Relaxed structures from a DFT study of the reaction Ge2H6(g) + H* → GeH3* + GeH4(g) (exchange with a surface group; the molecule's Ge atom gives one of its own H atoms to the leaving group, and takes the surface's) at a surface Si atom that is rebonded to a step on H-covered Si(001)-2×1 with rebonded SB steps

They can include metastable forms and reference structures, such as a clean host or a free molecule. Learned potentials proposed many of the starting structures, and made any amorphous part.

A slab (Ge2H98Si204), relaxed in r2SCAN+rVV10 with the first 128 atoms held:
304
Lattice="15.3748 0 0 0 30.7495 0 0 0 25" pbc="T T F"
H 1.922 0.789 6
H 5.766 0.789 6
H 9.609 0.789 6
H 13.453 0.789 6
H 1.922 3.055 6
H 5.766 3.055 6
H 9.609 3.055 6
H 13.453 3.055 6
H 1.922 4.633 6
H 5.766 4.633 6
H 9.609 4.633 6
H 13.453 4.633 6
H 1.922 6.899 6
H 5.766 6.899 6
H 9.609 6.899 6
H 13.453 6.899 6
H 1.922 8.476 6
H 5.766 8.476 6
H 9.609 8.476 6
H 13.453 8.476 6
H 1.922 10.742 6
H 5.766 10.742 6
H 9.609 10.742 6
H 13.453 10.742 6
H 1.922 12.32 6
H 5.766 12.32 6
H 9.609 12.32 6
H 13.453 12.32 6
H 1.922 14.586 6
H 5.766 14.586 6
H 9.609 14.586 6
H 13.453 14.586 6
H 1.922 16.164 6
H 5.766 16.164 6
H 9.609 16.164 6
H 13.453 16.164 6
H 1.922 18.43 6
H 5.766 18.43 6
H 9.609 18.43 6
H 13.453 18.43 6
H 1.922 20.007 6
H 5.766 20.007 6
H 9.609 20.007 6
H 13.453 20.007 6
H 1.922 22.273 6
H 5.766 22.273 6
H 9.609 22.273 6
H 13.453 22.273 6
H 1.922 23.851 6
H 5.766 23.851 6
H 9.609 23.851 6
H 13.453 23.851 6
H 1.922 26.117 6
H 5.766 26.117 6
H 9.609 26.117 6
H 13.453 26.117 6
H 1.922 27.695 6
H 5.766 27.695 6
H 9.609 27.695 6
H 13.453 27.695 6
H 1.922 29.961 6
H 5.766 29.961 6
H 9.609 29.961 6
H 13.453 29.961 6
Si 1.922 1.922 6.968
Si 5.766 1.922 6.968
Si 9.609 1.922 6.968
Si 13.453 1.922 6.968
Si 1.922 5.766 6.968
Si 5.766 5.766 6.968
Si 9.609 5.766 6.968
Si 13.453 5.766 6.968
Si 1.922 9.609 6.968
Si 5.766 9.609 6.968
Si 9.609 9.609 6.968
Si 13.453 9.609 6.968
Si 1.922 13.453 6.968
Si 5.766 13.453 6.968
Si 9.609 13.453 6.968
Si 13.453 13.453 6.968
Si 1.922 17.297 6.968
Si 5.766 17.297 6.968
Si 9.609 17.297 6.968
Si 13.453 17.297 6.968
Si 1.922 21.14 6.968
Si 5.766 21.14 6.968
Si 9.609 21.14 6.968
Si 13.453 21.14 6.968
Si 1.922 24.984 6.968
Si 5.766 24.984 6.968
Si 9.609 24.984 6.968
Si 13.453 24.984 6.968
Si 1.922 28.828 6.968
Si 5.766 28.828 6.968
Si 9.609 28.828 6.968
Si 13.453 28.828 6.968
Si 0 1.922 8.327
Si 3.844 1.922 8.327
Si 7.687 1.922 8.327
Si 11.531 1.922 8.327
Si 0 5.766 8.327
Si 3.844 5.766 8.327
Si 7.687 5.766 8.327
Si 11.531 5.766 8.327
Si 0 9.609 8.327
Si 3.844 9.609 8.327
Si 7.687 9.609 8.327
Si 11.531 9.609 8.327
Si 0 13.453 8.327
Si 3.844 13.453 8.327
Si 7.687 13.453 8.327
Si 11.531 13.453 8.327
Si 0 17.297 8.327
Si 3.844 17.297 8.327
Si 7.687 17.297 8.327
Si 11.531 17.297 8.327
Si 0 21.14 8.327
Si 3.844 21.14 8.327
Si 7.687 21.14 8.327
Si 11.531 21.14 8.327
Si 0 24.984 8.327
Si 3.844 24.984 8.327
Si 7.687 24.984 8.327
Si 11.531 24.984 8.327
Si 0 28.828 8.327
Si 3.844 28.828 8.327
Si 7.687 28.828 8.327
Si 11.531 28.828 8.327
Si 0 3.844 9.63
Si 3.843 3.844 9.629
Si 7.688 3.844 9.631
Si 11.531 3.844 9.63
Si 3.863 11.526 9.615
Si 7.668 11.526 9.616
Si 11.551 11.526 9.615
Si 15.355 11.526 9.616
Si 3.863 26.91 9.615
Si 7.668 26.911 9.615
Si 11.551 26.91 9.615
Si 15.355 26.911 9.615
Si 3.867 15.381 9.667
Si 7.662 15.381 9.668
Si 11.557 15.381 9.667
Si 15.35 15.381 9.669
Si 3.877 19.219 9.711
Si 7.654 19.219 9.71
Si 11.564 19.219 9.71
Si 15.342 19.219 9.711
Si 3.869 23.057 9.669
Si 7.662 23.057 9.669
Si 11.556 23.057 9.669
Si 15.35 23.056 9.669
Si 3.848 7.718 9.797
Si 7.685 7.718 9.797
Si 11.531 7.718 9.797
Si 15.373 7.718 9.796
Si 3.844 30.718 9.792
Si 7.685 30.718 9.793
Si 11.535 30.718 9.792
Si 15.373 30.719 9.794
Si 1.922 3.843 10.944
Si 5.764 3.844 10.945
Si 9.61 3.844 10.945
Si 13.453 3.843 10.945
Si 1.922 11.497 10.869
Si 9.61 11.497 10.869
Si 9.611 15.385 10.949
Si 1.922 26.94 10.869
Si 9.609 26.939 10.869
Si 5.765 11.581 10.957
Si 13.453 11.58 10.958
Si 1.922 15.381 10.953
Si 1.922 19.219 11.006
Si 9.609 19.22 11.005
Si 1.922 23.056 10.953
Si 9.609 23.056 10.952
Si 5.766 26.856 10.957
Si 13.453 26.857 10.958
Si 5.764 15.432 11.07
Si 13.453 15.428 11.073
Si 5.765 23.009 11.073
Si 13.453 23.009 11.073
Si 1.923 7.757 11.236
Si 9.607 7.758 11.241
Si 13.452 7.777 11.247
Si 5.765 19.22 11.174
Si 13.453 19.219 11.174
Si 1.921 30.678 11.234
Si 5.763 30.655 11.24
Si 9.612 30.675 11.229
Si 13.453 30.658 11.244
Si 5.768 7.778 11.251
Si 1.922 13.394 12.161
Si 9.613 13.399 12.155
Si 1.922 25.043 12.161
Si 9.609 25.043 12.161
Si 5.762 13.475 12.332
Si 13.453 13.471 12.338
Si 1.922 17.269 12.304
Si 9.61 17.271 12.303
Si 1.922 21.168 12.304
Si 9.609 21.169 12.304
Si 5.766 24.966 12.338
Si 13.453 24.966 12.338
Si 1.921 2.008 12.428
Si 5.76 1.996 12.419
Si 9.614 2.002 12.421
Si 13.454 2.002 12.426
Si 1.922 5.676 12.429
Si 5.764 5.682 12.435
Si 9.61 5.676 12.437
Si 13.452 5.683 12.427
Si 1.923 9.849 12.527
Si 9.609 9.852 12.53
Si 1.922 28.588 12.525
Si 9.61 28.587 12.524
Si 5.766 9.883 12.563
Si 13.452 9.88 12.561
Si 5.765 17.274 12.555
Si 13.453 17.273 12.556
Si 5.766 21.165 12.556
Si 13.453 21.165 12.556
Si 5.765 28.556 12.558
Si 13.453 28.557 12.559
Si -0.001 2.637 13.641
Si 3.845 2.634 13.641
Si 7.686 2.612 13.628
Si 11.533 2.633 13.641
Si 3.843 5.045 13.646
Si 7.686 5.016 13.63
Si 11.534 5.044 13.646
Si 15.373 5.048 13.642
Si 0.062 13.134 13.567
Si 3.781 13.135 13.567
Si 7.749 13.15 13.555
Si 11.468 13.136 13.566
Si 0.063 25.303 13.567
Si 3.781 25.303 13.567
Si 7.75 25.304 13.567
Si 11.469 25.303 13.567
Si 0.024 10.635 13.737
Si 3.82 10.637 13.739
Si 11.508 10.638 13.739
Si 7.711 10.663 13.724
Si 0.024 27.802 13.736
Si 3.82 27.802 13.736
Si 7.711 27.802 13.735
Si 11.508 27.802 13.736
Si 0.116 17.181 13.804
Si 3.728 17.182 13.803
Si 7.803 17.184 13.802
Si 11.416 17.182 13.803
Si 0.116 21.257 13.804
Si 3.728 21.257 13.804
Si 7.803 21.258 13.803
Si 11.416 21.257 13.803
H 5.963 7.828 14.916
H 9.432 7.812 14.944
Si 0.712 15.068 14.9
Si 3.132 15.068 14.9
Si 8.399 15.073 14.898
Si 10.819 15.07 14.9
Si 0.712 23.37 14.9
Si 3.132 23.37 14.9
Si 8.399 23.371 14.9
Si 10.819 23.37 14.9
H -0.001 2.11 15.039
H 3.846 2.105 15.037
H 7.686 2.093 15.028
H 11.53 2.104 15.037
H 7.686 5.488 15.047
H -0.001 5.574 15.04
H 3.837 5.567 15.045
H 11.539 5.566 15.046
Si 0.715 19.219 14.98
Si 3.129 19.219 14.98
Si 8.402 19.221 14.98
Si 10.817 19.22 14.98
H 0.04 10.145 15.147
H 3.803 10.147 15.149
H 11.494 10.149 15.15
H 7.725 10.209 15.146
H 0.039 28.293 15.146
H 3.804 28.293 15.145
H 7.727 28.294 15.145
H 11.491 28.293 15.145
H 0.227 15.069 16.313
H 3.618 15.068 16.313
H 7.911 15.068 16.311
H 11.303 15.07 16.313
H 0.227 23.369 16.313
H 3.617 23.369 16.313
H 7.914 23.37 16.313
H 11.305 23.37 16.313
Ge 6.481 7.802 16.356
Ge 8.891 7.788 16.374
H 0.221 19.219 16.39
H 3.623 19.218 16.39
H 7.908 19.219 16.39
H 11.31 19.219 16.39
H 5.926 6.553 17.033
H 9.419 6.531 17.058
H 5.94 9.035 17.074
H 9.434 9.013 17.105

A slab (Ge2H98Si204), relaxed in r2SCAN+rVV10 with the first 128 atoms held:
304
Lattice="15.3748 0 0 0 30.7495 0 0 0 25" pbc="T T F"
H 1.922 0.789 6
H 5.766 0.789 6
H 9.609 0.789 6
H 13.453 0.789 6
H 1.922 3.055 6
H 5.766 3.055 6
H 9.609 3.055 6
H 13.453 3.055 6
H 1.922 4.633 6
H 5.766 4.633 6
H 9.609 4.633 6
H 13.453 4.633 6
H 1.922 6.899 6
H 5.766 6.899 6
H 9.609 6.899 6
H 13.453 6.899 6
H 1.922 8.476 6
H 5.766 8.476 6
H 9.609 8.476 6
H 13.453 8.476 6
H 1.922 10.742 6
H 5.766 10.742 6
H 9.609 10.742 6
H 13.453 10.742 6
H 1.922 12.32 6
H 5.766 12.32 6
H 9.609 12.32 6
H 13.453 12.32 6
H 1.922 14.586 6
H 5.766 14.586 6
H 9.609 14.586 6
H 13.453 14.586 6
H 1.922 16.164 6
H 5.766 16.164 6
H 9.609 16.164 6
H 13.453 16.164 6
H 1.922 18.43 6
H 5.766 18.43 6
H 9.609 18.43 6
H 13.453 18.43 6
H 1.922 20.007 6
H 5.766 20.007 6
H 9.609 20.007 6
H 13.453 20.007 6
H 1.922 22.273 6
H 5.766 22.273 6
H 9.609 22.273 6
H 13.453 22.273 6
H 1.922 23.851 6
H 5.766 23.851 6
H 9.609 23.851 6
H 13.453 23.851 6
H 1.922 26.117 6
H 5.766 26.117 6
H 9.609 26.117 6
H 13.453 26.117 6
H 1.922 27.695 6
H 5.766 27.695 6
H 9.609 27.695 6
H 13.453 27.695 6
H 1.922 29.961 6
H 5.766 29.961 6
H 9.609 29.961 6
H 13.453 29.961 6
Si 1.922 1.922 6.968
Si 5.766 1.922 6.968
Si 9.609 1.922 6.968
Si 13.453 1.922 6.968
Si 1.922 5.766 6.968
Si 5.766 5.766 6.968
Si 9.609 5.766 6.968
Si 13.453 5.766 6.968
Si 1.922 9.609 6.968
Si 5.766 9.609 6.968
Si 9.609 9.609 6.968
Si 13.453 9.609 6.968
Si 1.922 13.453 6.968
Si 5.766 13.453 6.968
Si 9.609 13.453 6.968
Si 13.453 13.453 6.968
Si 1.922 17.297 6.968
Si 5.766 17.297 6.968
Si 9.609 17.297 6.968
Si 13.453 17.297 6.968
Si 1.922 21.14 6.968
Si 5.766 21.14 6.968
Si 9.609 21.14 6.968
Si 13.453 21.14 6.968
Si 1.922 24.984 6.968
Si 5.766 24.984 6.968
Si 9.609 24.984 6.968
Si 13.453 24.984 6.968
Si 1.922 28.828 6.968
Si 5.766 28.828 6.968
Si 9.609 28.828 6.968
Si 13.453 28.828 6.968
Si 0 1.922 8.327
Si 3.844 1.922 8.327
Si 7.687 1.922 8.327
Si 11.531 1.922 8.327
Si 0 5.766 8.327
Si 3.844 5.766 8.327
Si 7.687 5.766 8.327
Si 11.531 5.766 8.327
Si 0 9.609 8.327
Si 3.844 9.609 8.327
Si 7.687 9.609 8.327
Si 11.531 9.609 8.327
Si 0 13.453 8.327
Si 3.844 13.453 8.327
Si 7.687 13.453 8.327
Si 11.531 13.453 8.327
Si 0 17.297 8.327
Si 3.844 17.297 8.327
Si 7.687 17.297 8.327
Si 11.531 17.297 8.327
Si 0 21.14 8.327
Si 3.844 21.14 8.327
Si 7.687 21.14 8.327
Si 11.531 21.14 8.327
Si 0 24.984 8.327
Si 3.844 24.984 8.327
Si 7.687 24.984 8.327
Si 11.531 24.984 8.327
Si 0 28.828 8.327
Si 3.844 28.828 8.327
Si 7.687 28.828 8.327
Si 11.531 28.828 8.327
Si -0.001 3.844 9.631
Si 3.843 3.844 9.63
Si 7.688 3.844 9.63
Si 11.531 3.844 9.631
Si 3.866 11.527 9.613
Si 7.665 11.527 9.613
Si 11.553 11.526 9.617
Si 15.353 11.526 9.616
Si 3.863 26.91 9.616
Si 7.668 26.911 9.616
Si 11.551 26.911 9.616
Si 15.355 26.911 9.616
Si 3.869 15.381 9.668
Si 7.662 15.381 9.668
Si 11.556 15.38 9.669
Si 15.349 15.38 9.669
Si 3.876 19.218 9.711
Si 7.655 19.218 9.711
Si 11.564 19.218 9.711
Si 15.342 19.218 9.711
Si 3.869 23.056 9.669
Si 7.662 23.056 9.669
Si 11.556 23.056 9.669
Si 15.35 23.056 9.669
Si 3.847 7.717 9.793
Si 7.684 7.717 9.793
Si 11.535 7.718 9.795
Si 15.371 7.718 9.795
Si 3.846 30.719 9.795
Si 7.686 30.719 9.794
Si 11.533 30.719 9.795
Si 15.373 30.719 9.795
Si 1.921 3.844 10.945
Si 5.765 3.844 10.944
Si 9.609 3.844 10.945
Si 13.453 3.846 10.947
Si 1.924 11.501 10.861
Si 9.607 11.502 10.861
Si 1.922 26.94 10.869
Si 9.609 26.94 10.869
Si 5.765 11.58 10.958
Si 13.453 11.575 10.966
Si 1.922 15.382 10.952
Si 9.609 15.382 10.952
Si 1.922 19.218 11.006
Si 9.609 19.218 11.007
Si 1.922 23.056 10.953
Si 9.609 23.056 10.953
Si 5.766 26.857 10.958
Si 13.453 26.857 10.958
Si 5.766 15.428 11.073
Si 13.453 15.425 11.075
Si 5.765 23.009 11.073
Si 13.453 23.008 11.073
Si 1.923 7.755 11.23
Si 5.766 7.777 11.244
Si 9.608 7.755 11.229
Si 5.766 19.218 11.174
Si 13.453 19.217 11.175
Si 1.922 30.68 11.235
Si 5.766 30.659 11.245
Si 9.609 30.679 11.234
Si 13.453 30.66 11.245
Si 13.453 7.778 11.251
Si 1.923 13.395 12.158
Si 9.609 13.395 12.159
Si 1.922 25.043 12.161
Si 9.609 25.043 12.161
Si 5.766 13.47 12.338
Si 13.453 13.468 12.343
Si 1.922 17.269 12.304
Si 9.609 17.268 12.305
Si 1.922 21.168 12.304
Si 9.609 21.167 12.304
Si 5.766 24.966 12.338
Si 13.453 24.966 12.338
Si 1.921 2.01 12.429
Si 5.765 2.003 12.426
Si 9.609 2.01 12.429
Si 13.453 2.005 12.428
Si 1.921 5.678 12.43
Si 5.765 5.684 12.426
Si 9.609 5.678 12.429
Si 13.452 5.686 12.432
Si 1.928 9.848 12.509
Si 9.602 9.848 12.507
Si 1.922 28.588 12.525
Si 9.609 28.588 12.525
Si 5.766 9.878 12.559
Si 13.454 9.875 12.576
Si 5.766 17.272 12.556
Si 13.453 17.27 12.557
Si 5.766 21.164 12.556
Si 13.453 21.164 12.556
Si 5.766 28.557 12.559
Si 13.453 28.558 12.559
Si -0.001 2.639 13.643
Si 3.845 2.639 13.642
Si 7.686 2.638 13.642
Si 11.532 2.639 13.643
Si 3.845 5.05 13.642
Si 7.685 5.049 13.642
Si 11.531 5.05 13.645
Si 15.373 5.051 13.646
Si 0.066 13.133 13.567
Si 3.781 13.133 13.566
Si 7.75 13.133 13.566
Si 11.465 13.132 13.568
Si 0.062 25.303 13.567
Si 3.781 25.303 13.567
Si 7.75 25.303 13.567
Si 11.469 25.303 13.567
Si 0.042 10.637 13.725
Si 3.818 10.634 13.732
Si 7.713 10.634 13.732
Si 11.49 10.636 13.722
Si 0.024 27.802 13.736
Si 3.82 27.802 13.736
Si 7.711 27.802 13.736
Si 11.507 27.802 13.736
Si 0.116 17.179 13.805
Si 3.728 17.18 13.804
Si 7.803 17.179 13.804
Si 11.415 17.178 13.805
Si 0.116 21.256 13.804
Si 3.728 21.256 13.804
Si 7.803 21.256 13.804
Si 11.415 21.255 13.804
Si 0.713 15.065 14.903
Si 3.133 15.066 14.901
Si 8.398 15.065 14.901
Si 10.819 15.064 14.903
Si 0.712 23.369 14.9
Si 3.132 23.369 14.9
Si 8.399 23.369 14.9
Si 10.819 23.369 14.9
H 0 2.112 15.041
H 3.845 2.112 15.039
H 7.686 2.112 15.039
H 11.531 2.111 15.04
H 0 5.576 15.045
H 3.845 5.576 15.04
H 7.686 5.576 15.039
H 11.529 5.574 15.044
Si 0.715 19.217 14.98
Si 3.129 19.217 14.98
Si 8.402 19.218 14.98
Si 10.817 19.217 14.98
H 0.117 10.144 15.131
H 3.795 10.14 15.141
H 7.737 10.14 15.14
H 11.416 10.134 15.125
H 0.039 28.293 15.146
H 3.804 28.293 15.146
H 7.727 28.293 15.146
H 11.492 28.293 15.146
H 13.347 8.177 15.367
H 13.549 11.735 16.13
H 0.226 15.062 16.315
H 3.62 15.065 16.313
H 7.912 15.065 16.314
H 11.306 15.061 16.316
H 0.226 23.369 16.313
H 3.617 23.369 16.313
H 7.914 23.369 16.313
H 11.304 23.369 16.313
H 0.221 19.218 16.39
H 3.623 19.218 16.39
H 7.908 19.218 16.39
H 11.31 19.218 16.391
Ge 13.661 8.514 16.824
H 15.125 8.18 17.087
Ge 13.232 10.831 17.321
H 12.795 7.629 17.717
H 11.768 11.042 17.692
H 14.1 11.273 18.496

A slab (GeH94Si204), relaxed in r2SCAN+rVV10 with the first 128 atoms held:
299
Lattice="15.3748 0 0 0 30.7495 0 0 0 25" pbc="T T F"
H 1.922 0.789 6
H 5.766 0.789 6
H 9.609 0.789 6
H 13.453 0.789 6
H 1.922 3.055 6
H 5.766 3.055 6
H 9.609 3.055 6
H 13.453 3.055 6
H 1.922 4.633 6
H 5.766 4.633 6
H 9.609 4.633 6
H 13.453 4.633 6
H 1.922 6.899 6
H 5.766 6.899 6
H 9.609 6.899 6
H 13.453 6.899 6
H 1.922 8.476 6
H 5.766 8.476 6
H 9.609 8.476 6
H 13.453 8.476 6
H 1.922 10.742 6
H 5.766 10.742 6
H 9.609 10.742 6
H 13.453 10.742 6
H 1.922 12.32 6
H 5.766 12.32 6
H 9.609 12.32 6
H 13.453 12.32 6
H 1.922 14.586 6
H 5.766 14.586 6
H 9.609 14.586 6
H 13.453 14.586 6
H 1.922 16.164 6
H 5.766 16.164 6
H 9.609 16.164 6
H 13.453 16.164 6
H 1.922 18.43 6
H 5.766 18.43 6
H 9.609 18.43 6
H 13.453 18.43 6
H 1.922 20.007 6
H 5.766 20.007 6
H 9.609 20.007 6
H 13.453 20.007 6
H 1.922 22.273 6
H 5.766 22.273 6
H 9.609 22.273 6
H 13.453 22.273 6
H 1.922 23.851 6
H 5.766 23.851 6
H 9.609 23.851 6
H 13.453 23.851 6
H 1.922 26.117 6
H 5.766 26.117 6
H 9.609 26.117 6
H 13.453 26.117 6
H 1.922 27.695 6
H 5.766 27.695 6
H 9.609 27.695 6
H 13.453 27.695 6
H 1.922 29.961 6
H 5.766 29.961 6
H 9.609 29.961 6
H 13.453 29.961 6
Si 1.922 1.922 6.968
Si 5.766 1.922 6.968
Si 9.609 1.922 6.968
Si 13.453 1.922 6.968
Si 1.922 5.766 6.968
Si 5.766 5.766 6.968
Si 9.609 5.766 6.968
Si 13.453 5.766 6.968
Si 1.922 9.609 6.968
Si 5.766 9.609 6.968
Si 9.609 9.609 6.968
Si 13.453 9.609 6.968
Si 1.922 13.453 6.968
Si 5.766 13.453 6.968
Si 9.609 13.453 6.968
Si 13.453 13.453 6.968
Si 1.922 17.297 6.968
Si 5.766 17.297 6.968
Si 9.609 17.297 6.968
Si 13.453 17.297 6.968
Si 1.922 21.14 6.968
Si 5.766 21.14 6.968
Si 9.609 21.14 6.968
Si 13.453 21.14 6.968
Si 1.922 24.984 6.968
Si 5.766 24.984 6.968
Si 9.609 24.984 6.968
Si 13.453 24.984 6.968
Si 1.922 28.828 6.968
Si 5.766 28.828 6.968
Si 9.609 28.828 6.968
Si 13.453 28.828 6.968
Si 0 1.922 8.327
Si 3.844 1.922 8.327
Si 7.687 1.922 8.327
Si 11.531 1.922 8.327
Si 0 5.766 8.327
Si 3.844 5.766 8.327
Si 7.687 5.766 8.327
Si 11.531 5.766 8.327
Si 0 9.609 8.327
Si 3.844 9.609 8.327
Si 7.687 9.609 8.327
Si 11.531 9.609 8.327
Si 0 13.453 8.327
Si 3.844 13.453 8.327
Si 7.687 13.453 8.327
Si 11.531 13.453 8.327
Si 0 17.297 8.327
Si 3.844 17.297 8.327
Si 7.687 17.297 8.327
Si 11.531 17.297 8.327
Si 0 21.14 8.327
Si 3.844 21.14 8.327
Si 7.687 21.14 8.327
Si 11.531 21.14 8.327
Si 0 24.984 8.327
Si 3.844 24.984 8.327
Si 7.687 24.984 8.327
Si 11.531 24.984 8.327
Si 0 28.828 8.327
Si 3.844 28.828 8.327
Si 7.687 28.828 8.327
Si 11.531 28.828 8.327
Si 0 3.844 9.63
Si 3.844 3.844 9.63
Si 7.688 3.844 9.63
Si 11.531 3.844 9.63
Si 3.862 11.527 9.614
Si 7.668 11.526 9.616
Si 11.552 11.527 9.615
Si 15.355 11.526 9.615
Si 3.863 26.911 9.616
Si 7.668 26.911 9.615
Si 11.551 26.911 9.616
Si 15.355 26.911 9.616
Si 3.868 15.38 9.668
Si 7.663 15.38 9.669
Si 11.557 15.38 9.669
Si 15.35 15.38 9.669
Si 3.876 19.218 9.711
Si 7.654 19.218 9.711
Si 11.564 19.218 9.711
Si 15.342 19.218 9.711
Si 3.868 23.057 9.669
Si 7.662 23.056 9.669
Si 11.556 23.057 9.669
Si 15.35 23.057 9.669
Si 3.846 7.718 9.795
Si 7.686 7.718 9.794
Si 11.533 7.718 9.795
Si 15.373 7.718 9.794
Si 3.846 30.719 9.795
Si 7.686 30.719 9.795
Si 11.533 30.719 9.794
Si 15.373 30.719 9.795
Si 1.922 3.844 10.944
Si 5.766 3.844 10.945
Si 9.609 3.844 10.945
Si 13.453 3.844 10.944
Si 1.922 11.497 10.869
Si 9.61 11.497 10.868
Si 1.922 26.939 10.869
Si 9.609 26.94 10.869
Si 5.764 11.58 10.956
Si 13.453 11.58 10.957
Si 1.922 15.38 10.953
Si 9.61 15.381 10.953
Si 1.922 19.218 11.006
Si 9.609 19.218 11.006
Si 1.922 23.056 10.953
Si 9.609 23.056 10.953
Si 5.766 26.857 10.958
Si 13.453 26.857 10.958
Si 5.765 15.428 11.072
Si 13.453 15.427 11.073
Si 5.766 23.009 11.073
Si 13.453 23.008 11.073
Si 1.922 7.758 11.234
Si 5.766 7.777 11.245
Si 9.608 7.757 11.235
Si 13.453 7.777 11.244
Si 5.765 19.218 11.174
Si 13.453 19.218 11.174
Si 1.922 30.679 11.234
Si 5.766 30.659 11.245
Si 9.61 30.679 11.234
Si 13.453 30.659 11.245
Si 1.922 13.393 12.162
Si 9.612 13.393 12.16
Si 1.922 25.043 12.161
Si 9.61 25.043 12.161
Si 5.763 13.47 12.337
Si 13.453 13.47 12.338
Si 1.922 17.269 12.304
Si 9.61 17.268 12.304
Si 1.922 21.167 12.304
Si 9.609 21.168 12.304
Si 5.766 24.966 12.338
Si 13.453 24.966 12.338
Si 1.922 2.01 12.429
Si 5.765 2.003 12.426
Si 9.61 2.009 12.428
Si 13.453 2.003 12.427
Si 1.922 5.678 12.428
Si 5.766 5.684 12.428
Si 9.609 5.678 12.43
Si 13.453 5.684 12.426
Si 1.923 9.849 12.525
Si 9.607 9.85 12.523
Si 1.922 28.588 12.525
Si 9.609 28.588 12.525
Si 5.767 9.881 12.555
Si 13.453 9.879 12.558
Si 5.766 17.272 12.555
Si 13.453 17.272 12.556
Si 5.765 21.164 12.556
Si 13.453 21.164 12.556
Si 5.765 28.557 12.559
Si 13.453 28.557 12.559
Si -0.001 2.638 13.642
Si 3.845 2.639 13.642
Si 7.686 2.637 13.641
Si 11.533 2.639 13.641
Si 3.845 5.05 13.642
Si 7.686 5.047 13.643
Si 11.532 5.05 13.642
Si 15.373 5.049 13.641
Si 0.063 13.133 13.567
Si 3.782 13.131 13.569
Si 7.75 13.135 13.561
Si 11.469 13.132 13.569
Si 0.063 25.303 13.567
Si 3.781 25.303 13.567
Si 7.75 25.303 13.566
Si 11.469 25.302 13.567
Si 0.024 10.634 13.736
Si 3.822 10.632 13.737
Si 7.71 10.634 13.743
Si 11.508 10.632 13.735
Si 0.024 27.802 13.736
Si 3.82 27.802 13.736
Si 7.711 27.802 13.737
Si 11.508 27.801 13.736
Si 0.116 17.18 13.804
Si 3.728 17.18 13.803
Si 7.803 17.18 13.803
Si 11.416 17.179 13.804
Si 0.116 21.256 13.804
Si 3.728 21.256 13.804
Si 7.803 21.256 13.804
Si 11.416 21.256 13.804
Si 0.712 15.067 14.9
Si 3.133 15.067 14.9
Si 8.398 15.066 14.9
Si 10.819 15.066 14.901
Si 0.712 23.369 14.9
Si 3.133 23.369 14.901
Si 8.399 23.369 14.9
Si 10.82 23.369 14.9
H 0 2.113 15.04
H 3.845 2.113 15.039
H 7.686 2.11 15.039
H 11.531 2.112 15.039
H 0 5.575 15.039
H 3.844 5.576 15.04
H 7.686 5.568 15.043
H 11.533 5.576 15.04
Si 0.714 19.218 14.981
Si 3.129 19.218 14.98
Si 8.402 19.218 14.98
Si 10.817 19.218 14.98
H 0.04 10.142 15.145
H 3.801 10.138 15.145
H 11.498 10.138 15.144
H 0.039 28.293 15.146
H 3.804 28.294 15.145
H 7.727 28.293 15.146
H 11.492 28.292 15.146
H 7.712 8.311 15.997
Ge 7.712 9.839 15.978
H 0.228 15.067 16.313
H 3.617 15.067 16.314
H 7.913 15.065 16.313
H 11.302 15.066 16.315
H 0.228 23.369 16.313
H 3.617 23.369 16.314
H 7.915 23.369 16.313
H 11.304 23.369 16.314
H 0.221 19.218 16.391
H 3.622 19.217 16.39
H 7.909 19.218 16.39
H 11.31 19.218 16.391
H 6.471 10.33 16.72
H 8.945 10.332 16.731
